Relaxed structures: AlSc on amorphous HfO2

The learned potential PET-MAD made the oxide and the electrode by melting and quenching. DFT then relaxed the atoms toward forces of 0.1 eV/Å.

A periodic stack of oxide and electrode (Al29Hf42O84Sc29), relaxed in r2SCAN:
184
Lattice="10.5 0 0 0 10.5 0 0 0 25.9797" pbc="T T T"
O 8.776 3.046 0.11
Hf 3.928 5.708 0.068
Hf 5.345 0.124 0.368
O 1.181 2.159 0.866
O 6.882 9.175 0.895
Hf 6.916 7.033 0.97
O 0.138 7.691 1.156
O 8.983 0.754 1.522
O 3.403 4.288 1.53
O 0.563 4.656 1.529
O 5.54 5.682 1.472
O 3.153 6.87 1.676
O 1.769 9.867 1.72
O 4.545 9.483 1.907
Hf 10.254 9.607 1.89
O 5.911 1.133 2.155
O 8.529 6.428 2.248
Hf 1.943 3.269 2.396
Hf 0.01 6.234 2.585
Hf 2.981 8.651 2.806
O 6.447 7.602 2.939
Hf 4.23 5.549 3.038
Hf 6.604 9.628 2.999
O 8.723 8.904 3.105
Hf 9.027 1.895 3.244
O 2.902 1.711 3.314
O 10.419 0.253 3.614
O 1.171 7.595 3.601
Hf 4.874 1.751 3.721
O 0.339 2.948 3.666
O 5.16 3.835 3.806
O 2.461 4.774 3.912
O 7.732 0.644 4.051
O 7.968 3.414 4.111
O 4.084 7.229 4.203
Hf 8.038 7.167 4.235
O 9.655 5.664 4.401
O 5.105 10.341 4.391
O 2.357 9.667 4.596
Hf 1.406 1.045 4.848
O 7.167 8.931 5.094
O 6.526 6.079 5.236
Hf 9.029 10.097 5.301
O 9.732 1.758 5.412
Hf 9.607 3.865 5.418
O 9.666 8.148 5.397
Hf 6.403 3.943 5.502
O 5.764 1.997 5.636
Hf 1.188 8.253 5.599
O 2.515 2.369 5.837
Hf 2.531 4.32 5.926
Hf 4.761 6.9 6.114
O 2.565 6.796 6.29
O 0.605 10.233 6.296
Hf 6.001 10.415 6.251
O 4.551 4.71 6.37
O 0.65 4.253 6.63
O 8.11 4.229 6.68
O 7.893 0.113 6.906
O 5.176 8.652 6.96
Sc 2.297 6.839 8.336
Sc 1.036 10.35 8.36
Sc 4.311 4.228 8.479
Sc 8.095 5.111 8.534
Al 10.08 7.905 8.456
Sc 1.076 3.915 8.631
Sc 8.29 10.386 8.857
Sc 5.182 8.606 9.072
Al 5.277 1.056 9.213
Al 2.7 1.874 9.771
Al 10.134 1.859 10.048
Al 7.357 2.458 10.079
Al 0.115 5.988 10.147
Al 5.836 5.888 10.174
Sc 8.135 7.637 10.691
Al 1.181 8.47 10.681
Sc 4.732 3.248 11.33
Sc 8.577 4.54 11.444
Sc 3.093 6.158 11.421
Al 3.948 0.042 11.473
Sc 6.894 0.008 11.642
Al 1.35 0.544 11.912
Sc 1.333 3.643 11.959
Al 5.271 7.977 12.029
Al 10.492 6.843 12.657
Al 9.796 9.439 12.704
Sc 9.367 1.906 12.828
Al 6.151 5.431 12.853
Sc 2.367 8.67 13.423
Al 3.662 4.344 13.694
Sc 7.609 7.771 13.694
Sc 6.381 2.58 13.838
Al 5.317 9.934 13.917
Sc 3.301 1.546 14.106
Sc 9.025 4.978 14.307
Al 7.979 0.031 14.54
Al 1.673 5.929 14.622
Al 0.842 3.323 14.826
Sc 0.631 0.346 15.132
Sc 4.761 6.703 15.132
Sc 10.083 7.901 15.462
Al 8.779 2.269 15.689
Al 3.552 9.732 15.818
Al 7.08 4.216 16.108
Al 6.432 8.889 16.069
Al 4.571 3.765 16.274
Al 7.745 6.713 16.619
Al 2.193 7.803 16.667
Sc 5.607 1.056 16.832
Al 2.224 2.622 16.925
Sc 9.832 4.62 17.449
Sc 8.456 10.205 17.41
Al 10.441 1.603 17.69
Sc 3.011 5.446 18.001
Al 7.661 2.607 18.22
Sc 4.74 8.125 18.162
Sc 2.445 0.175 18.454
Sc 6.252 5.153 18.62
O 4.64 0.741 18.782
Hf 4.235 2.752 19.104
O 4.522 6.37 19.308
O 0.07 4.957 19.383
O 8.267 10.023 19.451
Hf 1.166 3.121 19.735
O 2.862 4.372 19.814
O 5.67 8.808 19.836
Hf 6.399 0.221 19.901
Hf 10.073 10.455 20.166
O 2.735 1.731 20.254
O 7.232 6.087 20.266
O 1.644 9.836 20.386
O 5.355 3.971 20.54
O 10.218 1.939 20.564
Hf 9.234 5.776 20.631
O 9.925 8.369 20.867
Hf 4.003 5.457 21.134
O 7.257 1.484 21.347
Hf 6.463 7.664 21.272
O 8.833 4.002 21.435
Hf 1.327 8.073 21.532
O 4.977 0.434 21.621
O 2.282 6.333 21.643
Hf 3.058 0.372 21.748
Hf 6.924 3.401 21.687
O 1.106 3.476 21.955
O 7.16 9.441 21.974
O 9.847 0.228 22.248
O 10.42 6.131 22.269
O 4.953 7.001 22.341
O 3.071 8.93 22.332
O 8.094 7.088 22.438
Hf 9.946 2.358 22.535
O 3.521 4.317 22.773
Hf 9.047 8.923 22.935
Hf 6.559 0.596 23.2
Hf 1.49 5.033 23.167
O 5.613 2.508 23.266
O 7.179 4.653 23.315
O 0.625 8.582 23.28
O 2.623 1.226 23.5
O 8.123 2.183 23.613
O 9.982 4.074 23.807
Hf 8.869 5.89 23.941
Hf 4.038 8.216 24.025
Hf 3.809 2.86 24.19
O 8.085 10.135 24.234
O 5.209 9.884 24.34
O 0.161 1.729 24.561
O 2.7 6.665 24.569
O 9.228 7.766 24.658
O 2.148 3.889 24.878
Hf 6.997 3.571 24.989
O 0.335 5.844 25.003
O 2.525 9.188 25.125
Hf 0.785 7.849 25.214
O 5.02 4.071 25.323
O 5.203 7.205 25.418
Hf 1.803 0.593 25.517
Hf 8.882 1.005 25.471
O 6.693 1.429 25.492
O 7.718 5.534 25.619
Hf 0.208 3.697 25.707
O 3.724 1.335 25.835
O 10.469 9.981 25.791

A periodic stack of oxide and electrode (Al29Hf42O84Sc29), relaxed in r2SCAN:
184
Lattice="10.5 0 0 0 10.5 0 0 0 25.4519" pbc="T T T"
O 4.412 1.123 0.122
O 6.724 8.997 0.057
O 0.581 0.899 0.169
Hf 7.361 0.405 0.261
O 9.459 7.922 0.412
O 6.857 2.339 0.623
O 1.065 5.78 0.691
Hf 2.663 7.308 0.841
O 3.889 8.958 0.846
O 4.409 3.295 1.365
O 6.98 6.928 1.626
O 8.645 0.766 1.746
O 9.537 3.33 1.701
O 4.302 6.511 1.711
Hf 5.6 8.39 1.818
O 2.463 0.627 1.891
O 6.097 10.414 2.023
Hf 0.173 1.389 2.11
Hf 4.393 1.313 2.202
O 6.539 4.601 2.31
Hf 0.305 4.777 2.329
O 1.648 8.19 2.274
Hf 9.986 8.106 2.442
Hf 7.735 3.05 2.639
O 9.308 6.156 2.587
O 1.295 3.007 2.66
Hf 4.449 4.754 2.765
O 8.211 8.732 3.026
O 0.154 10.075 3.012
O 2.441 5.284 3.211
O 6.351 1.817 3.59
Hf 7.303 6.196 3.574
Hf 7.805 0.066 3.682
O 5.804 7.874 3.799
Hf 2.042 9.649 3.849
O 4.027 10.41 3.78
O 3.868 2.705 3.866
O 9.174 1.655 3.963
O 8.161 4.306 4.191
O 0.328 7.681 4.313
O 0.382 4.815 4.388
O 5.437 5.292 4.447
O 1.604 1.206 4.518
Hf 1.903 3.255 4.593
O 3.021 8.028 4.78
Hf 1.823 6.371 4.971
Hf 4.936 1.288 5.187
O 6.346 10.262 5.194
O 8.358 6.751 5.404
O 8.895 9.933 5.37
Hf 4.937 8.636 5.52
Hf 10.369 0.895 5.613
O 2.875 4.74 5.748
Hf 9.246 4.849 5.832
O 1.051 9.635 5.795
O 0.334 2.932 6.019
Hf 9.875 8.203 6.205
Hf 4.933 4.754 6.407
O 3.97 10.412 6.382
O 0.318 6.229 6.462
O 4.72 2.713 6.559
O 6.994 4.879 6.707
O 4.819 6.858 6.669
Sc 7.486 10.119 6.975
Sc 6.978 7 7.229
Sc 2.325 9.812 7.503
Sc 0.034 2.857 8.044
Sc 4.77 1.706 8.4
Al 10.182 0.072 8.46
Sc 7.647 4.279 8.526
Sc 0.309 6.012 8.491
Sc 3.823 7.069 8.579
Al 8.878 8.354 8.879
Al 5.774 9.312 9.212
Al 4.721 4.483 9.438
Al 2.079 1.357 9.519
Sc 7.807 1.222 9.611
Al 2.016 4.141 9.901
Al 6.167 6.603 10.111
Sc 0.901 8.442 10.472
Al 9.581 3.425 10.634
Sc 8.816 6.291 10.824
Al 10.386 0.894 10.979
Al 3.905 2.621 11.125
Al 4.467 8.191 11.44
Sc 7.902 9.181 11.524
Al 5.81 0.718 11.588
Sc 6.66 3.863 11.556
Sc 2.928 0.02 11.847
Al 0.965 5.767 11.82
Sc 3.968 5.303 12.247
Al 6.541 6.856 12.805
Sc 1.38 2.77 12.882
Sc 8.381 1.621 13.006
Al 9.309 4.407 12.954
Al 0.15 9.832 13.154
Sc 9.435 7.167 13.572
Sc 2.368 7.82 13.564
Sc 4.57 2.197 13.854
Sc 5.301 9.466 13.968
Sc 6.815 4.544 14.555
Al 2.305 0.242 14.685
Al 0.993 5.328 14.651
Al 8.203 9.767 14.679
Al 3.46 4.522 15.061
Al 9.666 3.336 15.214
Al 4.857 6.713 15.495
Al 10.223 0.818 15.557
Al 6.867 1.689 15.728
Al 7.501 7.41 15.65
Sc 0.173 8.418 15.943
Al 3.349 8.674 16.241
Al 4.121 0.867 16.458
Sc 1.813 2.746 16.517
Al 9.499 5.801 16.56
Sc 6.272 9.608 16.999
Al 7.872 3.804 17.124
Sc 5.08 3.611 17.292
Sc 2.141 6.162 17.3
Sc 1.52 10.344 17.688
Sc 6.319 6.363 18.149
O 1.599 2.272 18.561
O 8.937 2.855 18.586
O 6.851 10.191 18.846
Hf 3.438 1.558 19.174
Hf 7.241 1.724 19.164
O 5.286 2.524 19.153
O 4.942 5.189 19.33
O 2.17 5.993 19.39
O 5.149 7.873 19.41
O 0.643 0.096 19.566
Hf 8.56 4.771 19.601
Hf 0.015 2.169 19.842
O 7.526 6.544 19.753
O 0.041 4.28 19.951
Hf 5.481 9.69 20.215
O 3.662 10.368 20.171
Hf 3.851 6.663 20.326
O 9.904 7.482 20.413
O 8.824 1.164 20.497
O 7.337 3.595 20.725
Hf 5.249 3.719 20.832
Hf 0.689 5.969 20.844
Hf 0.337 9.223 20.907
O 6.291 1.006 20.999
O 3.485 2.643 21.037
O 1.946 7.85 21.116
Hf 8.061 7.33 21.54
O 3.952 5.091 21.686
O 9.052 5.463 21.717
O 0.734 2.189 21.771
O 6.522 8.992 21.861
O 9.026 9.341 21.864
Hf 7.829 0.57 22.217
O 6.566 5.889 22.286
O 4.275 7.574 22.27
O 1.417 4.973 22.419
Hf 2.428 3.186 22.659
O 5.84 3.287 22.839
O 0.87 9.835 22.786
Hf 7.728 4.239 22.911
O 8.659 2.359 23.03
Hf 2.422 8.195 23.11
O 0.383 7.197 23.162
Hf 4.763 5.699 23.477
O 8.17 7.744 23.616
Hf 0.092 1.594 23.716
Hf 5.587 9.015 23.689
O 3.707 9.655 23.714
O 6.421 0.453 23.802
O 2.265 1.508 23.793
O 3.684 3.982 24.129
Hf 9.911 8.771 24.111
O 8.991 0.128 24.242
O 0.597 3.432 24.234
Hf 0.432 5.4 24.246
O 2.914 6.599 24.3
O 8.93 5.238 24.431
O 5.606 7.179 24.563
O 6.391 4.805 24.699
Hf 5.258 2.914 24.939
O 1.543 8.779 25.007
Hf 7.522 6.633 25.203
Hf 2.589 0.129 25.307

A periodic stack of oxide and electrode (Al29Hf42O84Sc29), relaxed in r2SCAN:
184
Lattice="10.5 0 0 0 10.5 0 0 0 25.1247" pbc="T T T"
O 0.323 0.646 0.037
O 5.648 0.522 0.167
Hf 2.632 7.268 0.202
Hf 0.584 4.304 0.358
O 5.889 5.144 0.515
Hf 6.234 9.132 0.512
Hf 2.283 0.238 0.61
O 9.04 5.19 0.669
Hf 9.755 7.301 0.778
O 7.269 7.341 0.943
O 7.522 2.072 1.006
Hf 9.2 0.677 1.251
O 9.961 2.831 1.296
O 1.037 6.252 1.397
O 2.509 8.962 1.498
O 3.765 6.319 1.632
O 9.653 9.181 1.582
O 4.636 2.989 1.825
Hf 8.295 3.763 1.945
O 2.037 3.881 1.937
O 3.765 0.64 2.075
O 7.26 10.143 2.1
Hf 5.839 1.217 2.224
O 5.173 8.501 2.155
O 1.326 1.007 2.341
Hf 5.723 6.486 2.295
O 9.339 6.999 2.771
Hf 2.824 2.339 2.936
O 6.927 4.981 3.039
Hf 2.371 5.755 2.963
O 9.253 0.752 3.315
Hf 3.687 9.211 3.338
Hf 8.636 8.91 3.426
O 6.971 2.46 3.557
O 9.357 4.213 3.629
O 2.537 7.54 3.795
O 6.97 7.532 3.771
O 4.517 5.554 3.875
O 5.291 0.234 3.971
Hf 0.651 0.543 4.251
Hf 8.371 6.045 4.306
O 1.356 2.58 4.525
O 2.685 0.103 4.582
O 3.985 2.747 4.555
O 10.445 9.176 4.576
Hf 5.751 4.045 4.704
O 2.058 5.072 4.861
O 4.589 8.291 5.037
O 7.723 9.854 5.036
Hf 7.906 1.317 5.134
Hf 10.142 3.623 5.426
Hf 3.517 6.63 5.642
Hf 4.441 0.809 5.728
O 9.972 1.358 5.701
O 6.914 5.392 5.677
Sc 6.545 8.401 5.743
O 6.044 2.154 5.946
O 9.722 5.654 5.916
Hf 10.318 7.713 5.981
O 8.361 3.164 6.173
Hf 2.638 3.539 6.165
O 4.421 4.612 6.315
O 1.781 7.398 6.356
O 3.042 1.691 6.895
O 0.748 3.36 7.111
Sc 7.958 5.869 7.451
Sc 10.46 1.261 7.812
Sc 7.019 2.641 7.773
Al 5.056 7.506 8.187
Al 5.492 10.137 8.153
Sc 2.066 7.274 8.338
Sc 4.338 4.891 8.374
Al 8.013 0.085 8.536
Al 9.667 8.553 8.497
Sc 3.371 1.553 8.904
Sc 0.797 4.24 8.958
Al 1.452 9.794 9.541
Al 8.891 2.367 10.001
Sc 7.005 8.135 10.066
Al 9.379 6.525 10.16
Al 4.005 9.206 10.176
Sc 6.994 4.645 10.307
Al 0.961 1.73 10.543
Sc 6.121 0.988 10.754
Al 4.621 6.544 10.841
Sc 9.456 10.02 10.97
Sc 2.943 3.881 11.165
Sc 1.699 6.974 11.304
Al 9.945 4.447 11.697
Al 3.4 0.987 12.045
Al 1.386 9.694 12.32
Al 5.511 3.325 12.487
Al 7.317 9.525 12.648
Sc 8.043 2.115 12.851
Sc 4.552 8.681 13.037
Sc 6.942 6.304 13.07
Sc 9.683 7.487 13.2
Sc 0.565 2.253 13.382
Al 1.291 5.088 13.52
Sc 4.059 5.624 13.546
Al 9.758 10.314 13.838
Al 3.337 2.906 13.973
Al 5.572 0.848 14.08
Al 1.964 7.58 14.133
Al 9.167 4.491 14.237
Sc 2.549 10.468 14.726
Sc 6.26 3.794 15.293
Al 8.905 1.625 15.52
Sc 7.618 9.077 15.498
Al 5.425 6.84 15.666
Al 0.279 8.833 15.837
Al 0.277 6.104 15.857
Al 8.109 6.209 15.896
Al 4.856 9.498 16.056
Al 1.091 1.882 16.28
Al 4.053 1.917 16.282
Sc 2.742 4.52 16.336
Sc 2.693 7.486 16.933
Sc 6.604 1.129 17.173
Sc 9.615 3.776 17.2
Sc 2.523 10.43 17.736
Sc 9.51 0.056 17.988
O 3.042 5.549 18.092
O 3.4 8.421 18.707
O 6.269 2.166 18.86
O 0.973 6.929 18.864
O 10.432 3.626 19.03
O 6.385 6.589 19.047
O 9.163 8.846 19.112
O 0.867 10.369 19.086
Hf 4.282 2.587 19.226
Hf 7.21 8.471 19.277
Hf 7.352 4.778 19.43
Hf 1.349 5.059 19.445
O 3.315 0.821 19.532
Hf 4.321 6.364 19.458
O 2.437 3.318 19.649
Hf 0.867 1.893 19.659
Hf 0.507 8.489 19.824
O 6.045 10.052 19.838
O 9.312 1.297 19.903
O 5.156 4.498 19.969
Hf 7.351 1.282 20.347
O 8.793 5.689 20.291
Hf 4.045 9.597 20.273
O 2.876 5.79 20.816
O 7.328 3.265 20.946
O 4.82 7.769 20.855
O 2.112 9.051 21.075
O 7.681 8.261 21.199
O 4.907 2.113 21.283
O 0.589 4.789 21.419
O 1.579 1.657 21.69
O 10.421 7.668 21.658
Hf 5.734 4.028 22.009
Hf 9.507 5.867 22.181
O 7.286 0.419 22.277
O 4.312 10.012 22.302
O 10.096 10.074 22.613
Hf 3.401 1.483 22.659
Hf 2.167 5.101 22.698
O 3.654 3.687 22.77
Hf 4.666 7.971 22.846
Hf 8.292 9.122 22.811
O 7.783 5.006 22.9
Hf 1.201 8.806 22.856
O 5.338 5.941 22.986
O 2.698 7.221 23.166
Hf 0.218 1.477 23.329
O 2.129 10.482 23.629
O 8.93 2.165 23.678
O 6.507 8.26 23.678
O 5.872 3.039 23.84
O 0.385 5.598 23.806
O 1.127 3.167 23.939
O 8.837 7.312 23.865
Hf 7.132 1.446 24.045
Hf 7 6.191 24.27
O 3.392 1.877 24.709
O 8.059 10.164 24.733
O 2.791 5.113 24.757
O 0.834 8.172 24.76
O 4.338 8.313 24.844
Hf 4.313 3.749 25.084

A periodic stack of oxide and electrode (Al29Hf42O84Sc29), relaxed in r2SCAN:
184
Lattice="10.5 0 0 0 10.5 0 0 0 25.5869" pbc="T T T"
Hf 2.979 7.164 0.225
O 9.538 0.261 0.262
O 4.97 0.67 0.274
Hf 3.173 2.058 0.326
O 1.207 1.498 0.684
O 8.686 2.684 0.877
Hf 7.436 7.227 1.036
O 4.093 5.755 1.099
O 9.107 5.949 1.22
O 1.38 6.334 1.206
Hf 6.699 1.965 1.276
O 3.022 8.901 1.298
O 7.251 10.449 1.298
O 4.996 3.051 1.447
O 6.717 5.26 1.731
O 2.614 3.403 1.87
O 5.618 7.841 1.868
Hf 5.003 9.847 1.878
O 0.513 9.532 1.987
O 3.285 0.765 2.093
Hf 8.767 4.238 2.227
Hf 9.07 10.102 2.51
Hf 1.711 5.017 2.709
O 8.223 8.21 2.671
O 0.102 3.768 2.916
Hf 5.137 5.813 2.929
O 5.517 1.05 3.034
O 7.408 2.866 3.028
Hf 2.133 9.856 3.15
Hf 3.806 2.41 3.4
O 9.745 1.194 3.653
O 4.133 9.376 3.732
O 3.329 6.296 3.805
O 7.433 10.318 3.991
O 1.917 1.132 4.056
O 5.201 4.071 4.056
O 8.403 4.992 4.084
O 0.675 5.959 4.248
O 6.112 6.831 4.349
O 2.422 3.789 4.388
O 9.582 9.308 4.513
Hf 0.599 2.523 4.7
Hf 7.614 8.292 4.67
Hf 7.006 3.675 4.898
Hf 5.663 0.214 5.06
O 1.814 9.089 5.061
O 4.078 1.505 5.248
Hf 4.567 7.938 5.186
Hf 8.669 0.739 5.406
Hf 2.256 5.594 5.644
O 9.209 2.765 5.693
Hf 9.697 5.405 5.658
O 6.752 1.877 5.867
O 8.836 7.227 5.973
Hf 0.083 8.632 6.105
Sc 2.664 0.232 6.174
O 0.761 4.176 6.216
O 4.351 9.548 6.41
O 7.705 4.8 6.521
O 3.766 6.638 6.498
O 1.334 1.736 6.553
O 0.806 6.723 6.703
Al 7.582 9.615 7.406
Sc 2.241 3.209 7.619
Sc 7.647 6.585 7.743
Sc 0.013 0.732 7.848
Sc 8.662 3.515 7.889
Sc 6.127 1.634 8.104
Sc 4.214 5.741 8.201
Sc 4.875 9.169 8.411
Sc 0.751 6 8.653
Al 1.624 9.043 8.996
Al 0.482 2.947 9.714
Sc 3.09 1.074 10.029
Al 8.626 5.412 10.133
Sc 5.928 4.015 10.208
Sc 7.715 9.858 10.198
Al 6.191 7.065 10.4
Al 2.749 4.205 10.501
Al 0.121 0.255 10.586
Sc 3.001 7.126 10.733
Sc 8.508 2.445 11.051
Al 5.769 1.303 11.247
Sc 10.124 7.837 11.188
Al 4.878 9.378 11.531
Sc 0.132 4.875 12.024
Al 1.941 9.496 12.145
Al 1.166 2.112 12.161
Al 4.858 5.601 12.276
Al 7.389 8.21 12.672
Sc 7.671 5.346 12.94
Al 1.642 7.008 13.178
Sc 9.638 10.419 13.21
Sc 3.546 0.903 13.458
Sc 5.916 3.03 13.535
Sc 2.743 4.28 13.624
Al 8.978 2.842 13.818
Sc 6.541 0.024 13.973
Sc 4.296 7.984 13.959
Al 9.64 7.204 14.073
Al 1.022 2.125 14.863
Al 0.042 4.753 15.102
Sc 1.32 9.272 15.086
Al 5.053 5.243 15.217
Al 7.1 7.154 15.452
Al 7.594 4.218 15.741
Al 2.446 6.522 15.735
Al 3.856 2.787 15.761
Al 8.935 9.122 15.836
Al 4.23 10.032 16.038
Al 6.138 1.625 16.324
Sc 8.986 1.426 16.352
Al 10.476 6.887 16.743
Al 4.804 7.279 16.865
Al 2.169 1.008 17.032
Sc 2.049 4.184 17.558
Sc 6.587 9.402 17.592
Sc 2.311 8.566 17.927
Sc 5.828 4.183 18.161
O 9.329 1.453 18.288
O 3.731 4.201 18.887
O 7.691 4.07 19.206
O 0.673 8.924 19.197
Hf 0.253 0.378 19.274
O 5.775 2.408 19.377
Hf 7.826 2.114 19.544
O 1.538 5.492 19.551
O 5.664 5.726 19.739
Hf 3.681 6.11 19.739
O 6.205 9.472 19.699
Hf 10.494 7.059 19.815
O 3.395 8.143 19.756
O 8.482 7.462 19.976
O 3.48 0.692 20.145
Hf 3.969 2.614 20.189
O 8.914 10.361 20.312
Hf 0.702 3.836 20.528
O 9.68 2.515 20.647
Hf 7.527 5.573 20.598
Hf 4.356 9.58 20.695
O 9.619 5.263 20.782
Hf 7.57 8.918 21.103
O 0.808 0.619 21.236
O 7.377 1.573 21.521
O 2.345 2.849 21.502
O 0.703 7.621 21.563
O 3.251 6.197 21.739
O 4.745 3.552 21.867
O 6.975 7.056 21.943
Hf 9.449 0.897 22.107
O 7.49 4.315 22.229
O 5.658 9.128 22.291
O 2.964 9.487 22.309
O 0.902 4.518 22.404
Hf 2.213 1.031 22.699
O 4.434 1.184 22.745
Hf 2.169 7.615 22.784
O 8.549 9.653 22.814
Hf 6.268 2.535 22.912
Hf 9.456 4.583 22.967
Hf 2.983 4.327 23.122
O 9.19 2.465 23.423
O 9.451 6.414 23.539
Hf 5.808 7.167 23.555
O 0.388 0.497 23.741
O 4.728 5.522 23.792
O 6.695 0.708 23.988
Hf 4.813 10.153 24.009
O 1.866 2.637 24.06
O 2.144 5.994 24.202
O 3.997 8.08 24.224
O 2.825 0.228 24.649
O 4.028 3.416 24.66
O 1.215 8.195 24.719
Hf 8.019 9.878 24.777
O 6.643 3.126 24.894
O 6.822 6.163 24.946
O 6.366 8.718 24.927
O 10.256 4.393 24.953
Hf 10.271 2.369 25.145
Hf 10.337 6.519 25.279
Hf 5.479 4.625 25.507
O 8.945 8.161 25.547
Hf 1.022 10.066 25.578

A periodic stack of oxide and electrode (Al29Hf42O84Sc29), relaxed in r2SCAN:
184
Lattice="10.5 0 0 0 10.5 0 0 0 25.6679" pbc="T T T"
Hf 1.338 1.416 0.155
O 9.818 1.981 0.529
Hf 8.053 0.901 0.68
Hf 0.641 8.623 0.686
O 2.015 10.151 0.889
O 5.971 1.116 1.232
O 4.615 9.287 1.447
O 7.351 9.38 1.357
O 2.276 7.79 1.595
O 9.747 9.881 1.554
O 6.212 4.139 1.664
O 9.238 4.32 1.683
O 2.331 5.077 1.759
O 7.661 6.868 1.848
O 1.302 2.088 2.07
O 10.39 7.269 2.131
O 8.111 1.734 2.571
Hf 8.789 8.456 2.665
Hf 2.998 9.325 2.731
O 3.897 1.023 2.751
Hf 9.961 2.739 2.804
Hf 5.922 10.082 2.812
Hf 7.699 5.049 2.935
Hf 1.547 6.447 2.949
Hf 5.432 2.637 2.955
O 1.54 10.366 3.601
Hf 2.327 1.86 3.855
O 4.617 9.171 4.045
O 7.532 9.411 3.973
O 6.084 1.164 4.143
O 0.963 3.349 4.118
O 6.441 3.923 4.14
O 3.868 3.207 4.215
O 2.488 7.828 4.166
O 9.79 1.317 4.342
O 9.013 4.109 4.292
O 7.619 6.381 4.461
O 9.961 8.397 4.596
O 0.833 5.921 4.755
Hf 7.927 1.028 4.983
O 4.458 6.037 5.182
Hf 0.312 10.311 5.2
Hf 4.191 7.912 5.633
O 1.875 1.188 5.716
Hf 8.086 7.88 5.741
Hf 0.133 4.337 5.782
Hf 3.938 4.332 5.914
Hf 7.44 4.617 5.946
Hf 0.754 7.364 6.206
O 6.141 8.271 6.215
O 8.788 10.147 6.164
O 7.848 2.505 6.263
O 2.085 4.172 6.636
O 5.61 4.009 6.881
O 2.652 7.311 6.9
O 0.963 9.469 6.885
O 9.51 7.819 7.306
Sc 1.963 0.716 7.678
Sc 8.731 2.652 8.08
Sc 9.165 5.939 8.106
Sc 9.671 9.746 8.114
Sc 6.307 8.277 8.226
Sc 1.497 4.543 8.611
Sc 3.054 7.717 8.846
Sc 5.666 3.537 8.88
Al 7.395 0.138 9.551
Sc 4.292 10.487 9.682
Al 3.054 2.581 9.813
Al 6.887 5.982 9.97
Sc 0.256 1.694 10.14
Al 1.346 9.538 10.413
Al 5.315 7.997 10.732
Sc 8.611 8.192 10.823
Al 7.589 2.399 10.855
Al 1.111 6.628 10.9
Sc 3.879 5.351 11.06
Sc 9.296 4.73 11.293
Al 4.874 2.49 11.731
Al 1.561 3.824 11.684
Al 8.841 0.3 11.879
Al 2.708 0.762 12.103
Al 6.523 4.553 12.089
Sc 6.054 10.329 12.246
Sc 3.174 8.294 12.4
Al 10.314 2.27 12.871
Al 9.869 7.119 13.059
Sc 6.371 7.258 13.212
Sc 0.593 9.943 13.638
Sc 7.57 2.378 13.798
Al 4.528 4.667 13.873
Sc 1.791 5.793 13.935
Al 4.899 1.657 14.217
Al 9.67 4.393 14.241
Sc 8.331 9.528 14.347
Sc 2.229 2.576 14.479
Al 3.17 10.159 14.608
Al 7.069 5.276 15.008
Al 5.63 9.693 14.993
Al 4.112 7.305 15.285
Al 9.735 1.573 15.678
Sc 9.592 6.742 15.851
Al 1.612 8.184 15.954
Al 5.67 3.324 16.154
Al 6.938 7.842 16.18
Al 3.249 4.601 16.323
Al 0.72 4.25 16.386
Al 1.502 0.341 16.477
Al 4.016 1.231 16.73
Sc 7.049 1.026 17.02
Sc 8.449 3.986 17.072
Sc 9.747 9.427 17.533
Sc 5.273 5.95 17.654
Sc 4.606 9.047 17.767
Sc 1.074 6.399 18.433
Hf 8.098 6.805 18.431
Sc 0.105 2.164 18.497
O 7.009 5.067 18.551
O 4.288 7.231 18.879
O 6.889 1.299 19.142
O 8.675 8.632 19.206
O 9.157 3.389 19.323
O 10.07 0.297 19.368
O 2.046 1.722 19.359
Hf 6.955 3.293 19.45
Hf 1.673 10.165 19.45
O 0.874 8.251 19.679
O 6.079 9.485 19.712
O 4.893 2.939 19.84
O 9.846 6.016 19.787
O 3.637 9.732 19.857
Hf 8.116 10.472 20.107
Hf 5.013 0.765 20.203
O 2.411 5.164 20.163
Hf 2.902 3.183 20.45
O 6.771 6.867 20.508
Hf 4.946 7.988 20.588
Hf 9.706 7.817 20.809
Hf 9.761 4.449 21.121
O 0.797 3.043 21.246
O 7.706 4.021 21.388
O 1.286 0.069 21.529
O 8.932 1.342 21.61
O 6.585 0.802 21.68
O 3.774 1.586 21.718
O 8.303 9.148 21.687
O 2.917 7.914 21.983
Hf 2.592 5.869 22.052
O 4.857 6.343 22.13
Hf 6.873 5.829 22.172
O 8.886 6.273 22.152
O 5.188 9.069 22.323
Hf 0.176 1.536 22.404
O 3.201 3.966 22.404
O 0.684 5.556 22.439
O 0.127 8.276 22.482
Hf 7.54 2.215 23.136
Hf 1.798 9.272 23.064
Hf 6.93 9.685 23.056
O 9.446 3.147 23.339
O 6.033 3.761 23.314
O 6.921 7.482 23.448
Hf 4.229 2.564 23.49
Hf 4.613 7.635 23.82
Hf 10.034 6.819 23.856
O 5.618 1.147 24.019
O 0.76 0.441 24.07
O 3.065 6.245 24.139
O 8.105 0.49 24.223
O 3.459 9.27 24.316
O 1.137 8.024 24.573
O 8.071 5.429 24.816
O 3.216 1.498 24.939
O 5.962 9.117 24.876
O 1.229 3.312 25.036
O 4.18 3.907 25.193
O 0.316 5.579 25.221
O 9.142 8.042 25.232
O 7.597 2.838 25.253
Hf 9.553 3.91 25.319
O 5.555 6.411 25.343
Hf 6.161 4.452 25.354
Hf 4.55 0.051 25.513
Hf 2.365 4.914 25.483
Hf 7.228 7.619 25.655
